Relaxed point defects in TiO2 (Pbca)

Each is one defect in a periodic cell, named by the atoms that it adds and removes. Nearby atoms may have rearranged, and its site needn't be the most stable one. Unless it was free, the lattice is the bulk crystal's, which may come from another functional.

One interstitial Se atom (O64SeTi32, charge -2), loosely relaxed in r2SCAN:
97
Lattice="0 9.1885 -5.4542 0 -9.1885 -5.4542 -10.2708 0 -5.4542" pbc="T T T"
O -8.454 -0.11 -14.512
O -10.158 1.407 -13.635
O -10.094 -2.118 -13.056
O -7.829 2.476 -13.075
Ti -9.619 3.233 -13.079
Ti -8.392 -1.266 -13.023
O -6.748 -0.098 -12.764
O -9.324 -0.148 -11.696
O -4.216 -0.103 -11.712
O -8.656 4.455 -11.722
O -8.716 -4.786 -11.648
O -7.507 -2.158 -11.514
O -5.347 2.457 -11.545
Ti -7.006 3.407 -11.465
Ti -5.854 -1.191 -11.409
Ti -3.273 -3.406 -10.378
Ti -9.558 1.171 -10.351
Ti -4.432 1.194 -10.373
O -2.853 2.122 -10.399
Ti -8.422 5.709 -10.376
O -7.823 -7.169 -10.319
Ti -8.458 -3.443 -10.283
O -10.109 -2.475 -10.319
O -4.951 -2.471 -10.286
O -7.885 2.096 -10.329
O -10.1 6.693 -10.347
Ti -9.475 -8.228 -10.219
O -6.765 -4.516 -10.088
O -0.954 0.034 -10.106
O -6.114 0.063 -10.063
O -6.752 4.667 -10.107
O -4.211 -4.496 -9.009
O -8.672 0.109 -8.977
O -3.5 0.118 -9.016
O -9.36 4.691 -9.034
O -4.216 4.686 -8.999
O -5.308 -7.069 -8.812
O -9.246 -4.296 -8.845
Ti -0.687 -3.397 -8.759
O -2.39 -2.468 -8.801
O -7.476 -2.412 -8.81
Ti -1.783 1.246 -8.788
O -5.332 2.121 -8.796
Ti -6.937 -8.041 -8.692
Ti -5.842 -3.374 -8.708
Ti -6.997 1.179 -8.724
Ti -5.857 5.774 -8.687
O -7.539 6.63 -8.75
Ti -4.476 -5.772 -7.674
Ti -3.258 -1.147 -7.682
Ti -4.437 3.416 -7.663
Ti -3.314 8.034 -7.662
O -2.792 -6.673 -7.648
O -10.108 -2.075 -7.601
O -4.964 -2.128 -7.556
Ti -8.396 -1.174 -7.614
O -7.875 2.475 -7.599
O -2.743 2.493 -7.609
Ti -9.579 3.329 -7.635
O -4.975 7.059 -7.56
O -6.104 -4.674 -7.38
O -0.94 -4.631 -7.353
O -6.774 -0.077 -7.351
O -6.099 4.482 -7.354
O -0.964 4.526 -7.355
O -1.679 -0.124 -7.341
O -0.318 -6.981 -6.589
O -3.582 -4.671 -6.3
O -9.318 -0.169 -6.272
O -4.208 -0.081 -6.301
O -3.538 4.508 -6.274
Ti -1.885 -5.722 -6.106
O -7.513 -2.137 -6.06
O -2.429 -2.1 -6.065
O -5.314 2.469 -6.067
O -2.406 7.066 -6.062
Ti -5.845 -1.204 -5.976
Ti -0.739 -1.152 -6.008
O -0.202 2.52 -6.025
Ti -7.017 3.386 -5.95
Ti -1.877 3.429 -6.016
Ti -0.725 7.986 -6.032
Ti -3.322 -3.377 -4.98
Ti -4.408 1.188 -4.962
O -2.74 2.114 -4.879
O -5.016 -2.443 -4.81
O -1.738 -4.276 -4.668
O -6.02 0.078 -4.624
O -0.96 0.073 -4.628
O -1.656 4.692 -4.635
Se -0.345 -6.212 -4.366
O -3.505 0.127 -3.545
O -0.21 2.185 -3.546
O -2.428 -2.414 -3.294
Ti -0.748 -3.34 -3.234
Ti -1.833 1.218 -3.248
O -1.65 -0.09 -1.918

One interstitial Se atom (O64SeTi32), loosely relaxed in r2SCAN:
97
Lattice="0 9.1885 -5.4542 0 -9.1885 -5.4542 -10.2708 0 -5.4542" pbc="T T T"
O -8.618 0.031 -14.484
Ti -8.411 -1.203 -13.078
O -10.101 -2.121 -13.049
O -7.885 2.46 -13.036
Ti -9.568 3.355 -12.92
O -6.767 -0.093 -12.833
O -8.489 -4.591 -11.994
O -9.348 -0.101 -11.726
O -4.198 -0.088 -11.743
O -7.5 -2.11 -11.574
O -8.656 4.416 -11.59
Ti -5.814 -1.149 -11.462
O -5.313 2.467 -11.532
Ti -6.976 3.409 -11.399
O -7.817 -7.169 -10.368
Ti -3.295 -3.412 -10.403
Ti -8.313 -3.31 -10.37
Ti -4.424 1.174 -10.389
Ti -9.576 -8.168 -10.333
O -10.082 -2.486 -10.32
O -4.953 -2.475 -10.325
Ti -9.568 1.157 -10.328
O -7.89 2.095 -10.304
O -2.747 2.101 -10.324
Ti -8.415 5.786 -10.346
O -10.109 6.703 -10.319
O -6.797 -4.503 -10.097
O -6.086 0.098 -10.113
O -0.968 0.067 -10.139
O -6.749 4.678 -10.071
Se -9.651 -5.272 -9.801
O -9.384 4.672 -9.051
O -4.227 -4.508 -9.031
O -8.66 0.092 -8.995
O -3.559 0.053 -9.022
O -4.231 4.692 -9.02
O -7.388 -2.296 -8.911
O -5.336 -7.074 -8.824
O -2.407 -2.493 -8.803
O -5.327 2.117 -8.81
O -7.546 6.694 -8.795
Ti -7.004 -7.996 -8.738
Ti -5.821 -3.395 -8.715
Ti -0.736 -3.408 -8.733
Ti -6.995 1.175 -8.716
Ti -1.877 1.166 -8.712
Ti -5.842 5.785 -8.691
O -0.204 1.835 -8.564
O -9.022 -4.069 -8.495
Ti -4.496 -5.797 -7.694
Ti -8.423 -1.217 -7.67
Ti -3.289 -1.188 -7.677
Ti -4.429 3.404 -7.697
Ti -9.512 3.476 -7.65
Ti -3.268 7.992 -7.714
O -2.792 -6.703 -7.595
O -4.961 -2.16 -7.552
O -10.143 -2.038 -7.598
O -7.876 2.442 -7.586
O -2.769 2.454 -7.581
O -4.954 7.073 -7.585
O -6.121 -4.696 -7.384
O -6.777 -0.1 -7.365
O -1.676 -0.146 -7.359
O -6.037 4.493 -7.357
O -0.96 4.473 -7.36
O -0.933 -4.69 -7.344
O -3.575 -4.667 -6.338
O -9.325 -0.094 -6.288
O -4.22 -0.108 -6.298
O -3.521 4.496 -6.29
Ti -1.995 -5.751 -6.058
O -7.554 -2.16 -6.114
O -2.401 -2.133 -6.071
O -5.307 2.464 -6.085
O -2.402 7.051 -6.083
Ti -0.744 7.955 -6.051
Ti -5.877 -1.19 -5.999
Ti -0.719 -1.199 -5.993
O -0.21 2.468 -5.983
Ti -6.974 3.381 -6.027
Ti -1.906 3.408 -5.992
O -0.131 -6.599 -5.884
Ti -3.337 -3.363 -4.969
Ti -4.436 1.159 -4.957
O -2.763 2.109 -4.856
O -5.021 -2.465 -4.839
O -1.862 -4.504 -4.642
O -6.065 0.064 -4.642
O -0.962 0.077 -4.635
O -1.656 4.675 -4.635
O -3.533 0.086 -3.575
O -2.399 -2.462 -3.353
Ti -0.714 -3.475 -3.303
Ti -1.86 1.189 -3.285
O -0.197 2.085 -3.278
O -1.67 -0.071 -1.912

One interstitial Se atom (O64SeTi32, charge +2), loosely relaxed in r2SCAN:
97
Lattice="0 9.1885 -5.4542 0 -9.1885 -5.4542 -10.2708 0 -5.4542" pbc="T T T"
O -8.627 0.079 -14.441
Ti -8.411 -1.199 -13.098
O -10.089 -2.14 -13.019
O -7.898 2.469 -13.024
Ti -9.573 3.381 -12.877
O -6.772 -0.102 -12.8
O -9.334 -0.123 -11.734
O -4.204 -0.069 -11.711
O -8.633 4.52 -11.716
O -8.812 -4.804 -11.587
O -7.515 -2.147 -11.55
O -5.307 2.49 -11.516
Ti -5.813 -1.132 -11.435
Ti -6.97 3.422 -11.404
O -7.697 -7.203 -10.351
Se -9.906 -5.685 -10.43
Ti -3.288 -3.387 -10.376
Ti -9.537 1.118 -10.38
Ti -8.396 5.832 -10.363
Ti -9.481 -8.1 -10.324
Ti -8.323 -3.21 -10.293
O -10.107 -2.507 -10.279
O -4.956 -2.461 -10.307
Ti -4.41 1.229 -10.35
O -7.898 2.128 -10.298
O -2.73 2.136 -10.318
O -10.096 6.716 -10.298
O -6.809 -4.474 -10.106
O -6.085 0.111 -10.085
O -0.913 0.09 -10.08
O -6.766 4.695 -10.079
O -9.371 -4.53 -8.996
O -4.217 -4.499 -9.016
O -8.651 0.103 -8.988
O -3.513 0.1 -9.005
O -9.319 4.7 -9.031
O -4.24 4.71 -8.993
O -5.303 -7.066 -8.795
O -2.391 -2.478 -8.789
O -7.524 -2.449 -8.788
O -5.315 2.135 -8.793
O -7.537 6.722 -8.796
Ti -6.951 -7.983 -8.694
Ti -5.806 -3.437 -8.705
Ti -0.713 -3.394 -8.714
Ti -6.982 1.192 -8.713
Ti -1.877 1.17 -8.698
O -0.205 2.116 -8.724
Ti -5.843 5.797 -8.691
Ti -9.576 3.321 -7.856
Ti -4.444 -5.796 -7.663
Ti -3.287 -1.19 -7.658
Ti -4.406 3.429 -7.669
O -2.769 -6.701 -7.599
O -10.096 -2.115 -7.57
O -4.956 -2.13 -7.576
Ti -8.421 -1.147 -7.598
O -7.869 2.518 -7.581
O -2.761 2.485 -7.588
O -4.958 7.086 -7.565
Ti -3.3 8.028 -7.616
O -6.096 -4.693 -7.373
O -0.908 -4.717 -7.38
O -6.768 -0.073 -7.356
O -1.63 -0.101 -7.364
O -6.109 4.51 -7.34
O -0.946 4.52 -7.321
O -0.24 -6.962 -6.356
O -3.526 -4.663 -6.313
O -9.302 -0.143 -6.253
O -4.191 -0.098 -6.285
O -3.519 4.509 -6.271
O -7.517 -2.124 -6.078
O -2.403 -2.117 -6.072
O -0.205 2.447 -6.057
O -5.275 2.476 -6.063
O -2.395 7.077 -6.059
Ti -1.931 -5.731 -6.049
Ti -5.84 -1.183 -5.975
Ti -0.726 -1.209 -5.983
Ti -6.896 3.373 -5.987
Ti -1.907 3.426 -5.96
Ti -0.729 8.004 -5.975
Ti -3.317 -3.37 -4.942
Ti -4.409 1.15 -4.929
O -2.747 2.103 -4.859
O -5.01 -2.465 -4.829
O -6.027 0.055 -4.605
O -0.938 0.054 -4.628
O -1.643 4.689 -4.626
O -1.814 -4.416 -4.529
O -3.506 0.112 -3.533
O -0.216 2.143 -3.482
O -2.433 -2.397 -3.321
Ti -1.878 1.157 -3.263
Ti -0.822 -3.34 -3.183
O -1.624 -0.083 -1.9

One interstitial Se atom (O64SeTi32, charge +4), loosely relaxed in r2SCAN:
97
Lattice="0 9.1885 -5.4542 0 -9.1885 -5.4542 -10.2708 0 -5.4542" pbc="T T T"
O -8.698 0.075 -14.433
Ti -8.398 -1.202 -13.135
O -10.059 -2.157 -12.96
O -7.958 2.48 -13.032
Ti -9.615 3.362 -13.029
O -6.821 0.029 -12.817
O -8.723 -4.873 -11.73
O -7.19 -2.224 -11.698
O -9.296 -0.166 -11.659
O -4.187 -0.014 -11.721
O -8.723 4.485 -11.735
Ti -5.683 -3.536 -11.586
Ti -5.877 -0.85 -11.51
O -5.356 2.488 -11.511
Ti -7.059 3.343 -11.464
Ti -8.505 5.786 -10.41
Ti -9.688 -8.03 -10.344
O -6.579 -4.509 -10.251
O -4.934 -2.387 -10.261
Ti -9.58 1.114 -10.304
Ti -4.4 1.283 -10.319
O -7.929 2.102 -10.303
O -10.141 6.738 -10.274
O -7.989 -7.063 -10.25
Ti -3.162 -3.335 -10.232
O -10.132 -2.443 -10.151
O -2.775 2.189 -10.233
O -6.819 4.682 -10.158
Se -8.63 -3.383 -10.132
O -1.022 0.11 -10.061
O -6.089 0.149 -10.038
O -9.381 -4.479 -9.012
O -8.677 0.069 -8.979
O -9.369 4.7 -9.007
O -4.236 4.707 -9.024
Ti -5.88 5.806 -9.017
O -4.207 -4.423 -8.904
O -3.537 0.145 -8.949
O -7.542 6.745 -8.875
Ti -7.033 -7.956 -8.778
O -5.375 -7.023 -8.815
O -7.641 -2.54 -8.763
O -0.233 2.146 -8.77
O -5.358 2.161 -8.804
Ti -0.675 -3.376 -8.661
O -2.361 -2.418 -8.743
Ti -7.036 1.176 -8.717
Ti -1.892 1.209 -8.677
Ti -5.833 -3.403 -8.587
Ti -4.456 3.404 -7.689
Ti -3.328 8.062 -7.66
Ti -4.442 -5.786 -7.633
O -4.983 -2.091 -7.564
Ti -8.503 -1.174 -7.563
Ti -3.303 -1.127 -7.585
O -7.967 2.394 -7.601
Ti -9.64 3.419 -7.647
O -2.793 -6.724 -7.545
O -10.151 -2.141 -7.519
O -2.803 2.546 -7.505
O -6.214 4.487 -7.484
O -4.991 6.982 -7.511
O -6.157 -4.703 -7.371
O -0.995 -4.693 -7.372
O -6.808 -0.098 -7.363
O -1.63 -0.058 -7.331
O -1.021 4.484 -7.33
O -3.554 -4.687 -6.261
O -4.231 -0.074 -6.26
O -9.39 -0.094 -6.245
O -3.897 4.694 -6.194
O -0.273 -6.763 -6.061
O -7.557 -2.129 -6.089
O -2.39 -2.104 -6.055
O -5.395 2.45 -6.13
O -0.24 2.452 -6.052
Ti -7.205 3.224 -6.053
Ti -1.878 -5.767 -5.99
Ti -5.91 -1.116 -6.018
Ti -0.726 -1.14 -6.006
O -2.428 7.072 -6.045
Ti -0.787 8.002 -5.973
Ti -1.849 3.355 -5.943
Ti -3.263 -3.417 -4.962
O -4.963 -2.432 -4.888
Ti -4.494 1.253 -4.946
O -2.809 2.148 -4.825
O -1.644 -4.459 -4.632
O -6.138 0.126 -4.645
O -0.994 0.085 -4.642
O -1.678 4.698 -4.65
O -3.585 0.108 -3.538
O -2.465 -2.452 -3.314
Ti -1.905 1.188 -3.255
O -0.239 2.093 -3.348
Ti -0.893 -3.389 -3.146
O -1.676 -0.114 -1.92

One interstitial Se atom (O64SeTi32, charge +6), loosely relaxed in r2SCAN:
97
Lattice="0 9.1885 -5.4542 0 -9.1885 -5.4542 -10.2708 0 -5.4542" pbc="T T T"
O -8.706 0.077 -14.454
Ti -8.465 -1.193 -13.181
Ti -9.568 3.411 -13.131
O -10.109 -2.128 -12.984
O -7.939 2.44 -13.004
O -6.844 -0.128 -12.799
O -9.319 -0.112 -11.707
O -4.284 -0.081 -11.717
O -8.715 4.473 -11.748
O -8.691 -4.628 -11.595
Ti -5.425 -3.677 -11.599
O -7.5 -2.342 -11.5
O -5.353 2.474 -11.511
Ti -7.062 3.332 -11.459
Ti -5.911 -0.943 -11.398
Ti -9.681 -8.009 -10.365
Ti -9.593 1.146 -10.381
Ti -8.491 5.769 -10.45
Se -8.386 -3.426 -10.329
O -9.907 -2.528 -10.309
O -4.988 -2.403 -10.255
Ti -4.415 1.248 -10.332
O -7.945 2.133 -10.266
O -2.79 2.168 -10.252
O -10.131 6.727 -10.294
O -7.967 -7.062 -10.216
O -6.75 -4.405 -10.213
Ti -3.095 -3.276 -10.11
O -1.003 0.108 -10.077
O -6.829 4.679 -10.147
O -6.139 0.142 -10.018
O -9.256 -4.477 -9.082
O -4.285 -4.424 -8.956
O -8.696 0.109 -8.986
O -3.537 0.136 -8.954
O -9.35 4.703 -8.982
O -4.24 4.695 -9.034
Ti -5.927 5.799 -8.992
O -7.633 -2.535 -8.926
O -7.556 6.746 -8.871
O -5.379 -7.04 -8.786
O -5.382 2.137 -8.81
O -0.226 2.142 -8.791
Ti -7.027 -8.004 -8.718
Ti -0.628 -3.386 -8.663
O -2.351 -2.409 -8.685
Ti -7.098 1.186 -8.707
Ti -1.876 1.203 -8.704
Ti -5.834 -3.366 -8.525
Ti -4.458 3.349 -7.779
Ti -9.725 3.383 -7.687
Ti -3.286 8.017 -7.655
O -2.798 -6.717 -7.558
Ti -4.454 -5.79 -7.61
O -10.156 -2.111 -7.572
Ti -8.529 -1.156 -7.597
O -4.979 -2.079 -7.512
Ti -3.321 -1.064 -7.524
O -8.008 2.474 -7.524
O -2.784 2.554 -7.527
O -6.208 4.469 -7.461
O -0.993 -4.689 -7.368
O -6.833 -0.072 -7.353
O -0.952 4.507 -7.4
O -5.077 6.896 -7.414
O -6.156 -4.696 -7.345
O -1.634 -0.045 -7.312
O -3.546 -4.668 -6.269
O -9.394 -0.09 -6.274
O -4.264 -0.024 -6.253
O -7.56 -2.155 -6.157
O -3.819 4.652 -6.208
O -0.239 -6.715 -6.058
O -5.417 2.516 -6.07
O -0.243 2.478 -6.074
Ti -1.899 -5.756 -5.982
O -2.395 -2.07 -6.016
Ti -5.943 -1.107 -5.994
Ti -0.725 -1.147 -6.008
Ti -7.173 3.186 -6.011
Ti -1.837 3.375 -5.993
O -2.447 7.088 -6.019
Ti -0.775 7.983 -5.979
Ti -3.277 -3.397 -4.935
Ti -4.483 1.258 -4.889
O -4.977 -2.405 -4.83
O -2.797 2.148 -4.842
O -1.635 -4.446 -4.66
O -6.147 0.126 -4.626
O -0.955 0.066 -4.608
O -1.676 4.723 -4.648
O -3.588 0.098 -3.529
Ti -0.761 -3.403 -3.256
O -2.413 -2.47 -3.304
Ti -1.931 1.184 -3.27
O -0.257 2.144 -3.348
O -1.717 -0.117 -1.908

One interstitial Se atom (O64SeTi32, charge -1, atomic moments summing to 0.9 μB), loosely relaxed in r2SCAN:
97
Lattice="0 9.1885 -5.4542 0 -9.1885 -5.4542 -10.2708 0 -5.4542" pbc="T T T"
O -8.479 -0.094 -14.493
O -10.229 1.556 -13.658
O -10.087 -2.12 -13.054
Ti -8.392 -1.257 -13.003
O -7.843 2.489 -13.049
Ti -9.561 3.367 -12.958
O -6.748 -0.096 -12.766
O -9.344 -0.106 -11.734
O -4.216 -0.11 -11.726
O -8.628 4.503 -11.703
O -8.731 -4.782 -11.632
O -5.351 2.452 -11.552
O -7.512 -2.153 -11.516
Ti -5.849 -1.193 -11.413
Ti -6.981 3.415 -11.432
Ti -3.276 -3.41 -10.389
Ti -4.459 1.185 -10.39
O -2.868 2.103 -10.405
O -10.089 6.707 -10.351
Ti -9.429 -8.277 -10.27
O -7.818 -7.171 -10.312
Ti -8.452 -3.44 -10.29
O -10.1 -2.452 -10.325
O -4.95 -2.476 -10.294
Ti -9.556 1.176 -10.341
O -7.886 2.111 -10.317
Ti -8.409 5.769 -10.33
O -6.767 -4.516 -10.095
O -0.927 0.033 -10.105
O -6.117 0.065 -10.075
O -6.737 4.677 -10.093
O -4.205 -4.5 -9.016
O -8.658 0.097 -9
O -3.525 0.092 -9.024
O -9.354 4.698 -9.026
O -4.193 4.678 -8.997
O -5.314 -7.069 -8.813
O -9.237 -4.273 -8.84
Ti -0.697 -3.402 -8.757
O -2.396 -2.47 -8.816
O -7.465 -2.409 -8.819
Ti -1.885 1.186 -8.792
O -5.335 2.117 -8.802
O -7.521 6.648 -8.753
Ti -6.937 -8.027 -8.679
Ti -5.839 -3.387 -8.719
Ti -7.001 1.183 -8.712
Ti -5.837 5.769 -8.692
O -2.8 -6.687 -7.655
Ti -4.478 -5.767 -7.682
Ti -3.272 -1.189 -7.674
Ti -4.441 3.406 -7.663
Ti -3.315 8.029 -7.673
O -10.108 -2.079 -7.602
O -4.969 -2.135 -7.563
Ti -8.383 -1.188 -7.64
O -7.887 2.475 -7.591
O -2.748 2.475 -7.614
Ti -9.584 3.364 -7.63
O -4.968 7.055 -7.567
O -6.103 -4.678 -7.382
O -0.971 -4.631 -7.384
O -6.772 -0.083 -7.355
O -1.687 -0.138 -7.366
O -6.096 4.479 -7.359
O -0.968 4.52 -7.368
O -0.328 -6.879 -6.49
O -3.582 -4.685 -6.291
O -9.327 -0.145 -6.323
O -4.211 -0.089 -6.303
O -3.538 4.495 -6.279
Ti -1.915 -5.759 -6.122
O -7.517 -2.122 -6.057
O -2.423 -2.115 -6.075
O -5.324 2.462 -6.074
O -2.405 7.062 -6.08
Ti -5.84 -1.21 -5.969
Ti -0.74 -1.156 -6.021
O -0.178 2.557 -5.968
Ti -7.019 3.383 -5.959
Ti -1.883 3.425 -6.017
Ti -0.739 7.983 -6.044
Ti -3.288 -3.4 -4.956
Ti -4.424 1.179 -4.968
O -2.751 2.109 -4.889
O -4.982 -2.462 -4.827
O -1.655 -4.332 -4.717
O -1.65 4.696 -4.653
O -6.032 0.07 -4.619
O -0.965 0.078 -4.647
Se -0.325 -6.332 -4.219
O -3.52 0.106 -3.562
O -0.206 2.141 -3.472
Ti -0.73 -3.334 -3.26
O -2.422 -2.442 -3.321
Ti -1.855 1.2 -3.284
O -1.658 -0.086 -1.928

One interstitial Se atom (O64SeTi32, charge +1, atomic moments summing to 0.8 μB), loosely relaxed in r2SCAN:
97
Lattice="0 9.1885 -5.4542 0 -9.1885 -5.4542 -10.2708 0 -5.4542" pbc="T T T"
O -8.607 0.026 -14.495
Ti -8.418 -1.205 -13.085
O -10.097 -2.131 -13.041
O -7.895 2.463 -13.035
Ti -9.578 3.351 -12.911
O -6.769 -0.082 -12.829
O -8.486 -4.585 -12.014
O -9.354 -0.105 -11.73
O -4.2 -0.083 -11.736
O -7.509 -2.096 -11.567
O -8.651 4.435 -11.615
Ti -5.823 -1.15 -11.452
O -5.312 2.467 -11.529
Ti -6.977 3.411 -11.403
Ti -3.303 -3.412 -10.393
Ti -8.336 -3.297 -10.388
Ti -4.424 1.19 -10.369
Ti -9.586 -8.19 -10.331
O -7.886 -7.09 -10.337
O -10.106 -2.506 -10.289
O -4.963 -2.476 -10.323
Ti -9.564 1.151 -10.336
O -7.893 2.1 -10.304
O -2.745 2.106 -10.31
Ti -8.412 5.788 -10.348
O -10.105 6.708 -10.318
O -6.813 -4.493 -10.106
O -6.085 0.1 -10.109
O -0.982 0.057 -10.13
O -6.739 4.685 -10.08
Se -9.633 -5.342 -9.871
O -9.375 4.67 -9.066
O -4.226 -4.507 -9.022
O -8.658 0.092 -8.997
O -3.562 0.05 -9.013
O -4.191 4.692 -9.015
O -7.425 -2.326 -8.893
O -5.336 -7.071 -8.819
O -2.406 -2.497 -8.799
O -5.323 2.122 -8.811
O -7.533 6.696 -8.794
Ti -7.002 -7.995 -8.723
Ti -5.832 -3.4 -8.715
Ti -0.736 -3.417 -8.731
Ti -6.996 1.181 -8.724
Ti -1.883 1.165 -8.696
Ti -5.834 5.795 -8.71
O -9.063 -4.149 -8.573
O -0.206 1.818 -8.56
Ti -4.491 -5.801 -7.691
Ti -8.394 -1.195 -7.659
Ti -3.296 -1.2 -7.674
Ti -4.42 3.405 -7.691
Ti -9.506 3.463 -7.68
Ti -3.309 8.05 -7.674
O -2.782 -6.711 -7.593
O -4.972 -2.158 -7.558
O -10.14 -2.056 -7.586
O -7.867 2.438 -7.584
O -2.769 2.449 -7.57
O -4.966 7.082 -7.586
O -6.113 -4.703 -7.383
O -0.924 -4.708 -7.364
O -1.682 -0.156 -7.351
O -6.773 -0.105 -7.37
O -6.025 4.503 -7.37
O -0.962 4.472 -7.4
O -3.547 -4.689 -6.304
O -9.334 -0.109 -6.283
O -4.217 -0.111 -6.287
O -3.521 4.495 -6.286
Ti -1.974 -5.778 -6.067
O -7.542 -2.152 -6.106
O -2.401 -2.15 -6.061
O -5.313 2.469 -6.087
Ti -6.964 3.417 -6.054
O -2.411 7.05 -6.082
Ti -5.864 -1.192 -5.994
Ti -0.729 -1.201 -6.003
O -0.209 2.478 -5.984
Ti -1.911 3.412 -5.985
Ti -0.764 7.955 -6.019
O -0.132 -6.644 -5.929
Ti -3.308 -3.395 -4.953
Ti -4.441 1.171 -4.962
O -2.761 2.114 -4.856
O -4.975 -2.468 -4.844
O -6.089 0.092 -4.661
O -1.709 -4.507 -4.649
O -0.962 0.069 -4.636
O -1.651 4.684 -4.646
O -3.542 0.093 -3.57
O -2.411 -2.452 -3.336
Ti -1.852 1.183 -3.294
O -0.193 2.081 -3.295
Ti -0.78 -3.335 -3.221
O -1.665 -0.08 -1.915

One interstitial Se atom (O64SeTi32, charge +3, atomic moments summing to 0.8 μB), loosely relaxed in r2SCAN:
97
Lattice="0 9.1885 -5.4542 0 -9.1885 -5.4542 -10.2708 0 -5.4542" pbc="T T T"
O -8.626 0.045 -14.444
Ti -8.402 -1.224 -13.075
O -10.082 -2.151 -13.012
O -7.906 2.459 -13.005
Ti -9.566 3.388 -12.865
O -6.768 -0.09 -12.802
O -9.328 -0.128 -11.728
O -4.193 -0.071 -11.711
O -8.637 4.514 -11.698
O -8.795 -4.754 -11.588
O -7.495 -2.135 -11.551
O -5.314 2.483 -11.517
Ti -5.797 -1.127 -11.429
Ti -6.972 3.421 -11.393
Se -9.879 -5.588 -10.393
Ti -3.287 -3.399 -10.368
Ti -9.534 1.116 -10.377
Ti -8.397 5.834 -10.355
Ti -9.509 -8.224 -10.333
O -7.855 -7.11 -10.315
Ti -8.3 -3.187 -10.288
O -10.093 -2.501 -10.273
O -4.944 -2.457 -10.303
Ti -4.412 1.229 -10.348
O -7.901 2.13 -10.285
O -2.727 2.131 -10.33
O -10.103 6.707 -10.297
O -6.793 -4.454 -10.108
O -6.079 0.115 -10.081
O -0.926 0.068 -10.083
O -6.756 4.701 -10.079
O -4.212 -4.504 -9.012
O -8.651 0.1 -8.988
O -3.501 0.115 -8.999
O -9.316 4.697 -9.02
O -4.223 4.71 -8.994
O -9.303 -4.484 -8.949
O -5.336 -7.067 -8.806
O -2.387 -2.478 -8.79
O -7.494 -2.426 -8.788
O -5.313 2.139 -8.792
O -0.175 2.167 -8.821
O -7.531 6.719 -8.792
Ti -6.985 -7.992 -8.678
Ti -5.791 -3.428 -8.7
Ti -0.715 -3.407 -8.712
Ti -6.979 1.201 -8.709
Ti -1.88 1.181 -8.698
Ti -5.841 5.796 -8.696
Ti -9.567 3.317 -7.845
Ti -4.485 -5.811 -7.68
Ti -3.28 -1.186 -7.657
Ti -4.408 3.431 -7.668
O -2.787 -6.714 -7.605
O -10.098 -2.122 -7.567
O -4.95 -2.123 -7.574
Ti -8.402 -1.16 -7.619
O -7.859 2.525 -7.57
O -2.757 2.486 -7.596
O -4.959 7.088 -7.567
Ti -3.311 8.028 -7.626
O -6.102 -4.699 -7.377
O -0.906 -4.743 -7.373
O -6.772 -0.077 -7.359
O -1.614 -0.094 -7.372
O -6.104 4.516 -7.34
O -0.946 4.51 -7.337
O -0.156 -6.914 -6.253
O -3.543 -4.672 -6.307
O -9.312 -0.173 -6.268
O -4.194 -0.096 -6.281
O -3.52 4.497 -6.265
Ti -2.01 -5.747 -6.104
O -7.516 -2.127 -6.077
O -2.398 -2.121 -6.076
O -0.207 2.434 -6.068
O -5.303 2.476 -6.062
O -2.404 7.058 -6.076
Ti -5.843 -1.18 -5.979
Ti -0.721 -1.216 -5.99
Ti -6.901 3.397 -5.988
Ti -1.909 3.422 -5.961
Ti -0.754 7.96 -5.997
Ti -3.307 -3.363 -4.927
Ti -4.428 1.153 -4.934
O -2.759 2.101 -4.864
O -4.987 -2.453 -4.827
O -1.763 -4.446 -4.572
O -6.082 0.094 -4.64
O -0.943 0.053 -4.634
O -1.637 4.681 -4.625
O -3.526 0.104 -3.543
O -0.216 2.125 -3.446
O -2.426 -2.417 -3.333
Ti -1.882 1.133 -3.295
Ti -0.808 -3.338 -3.187
O -1.631 -0.089 -1.91
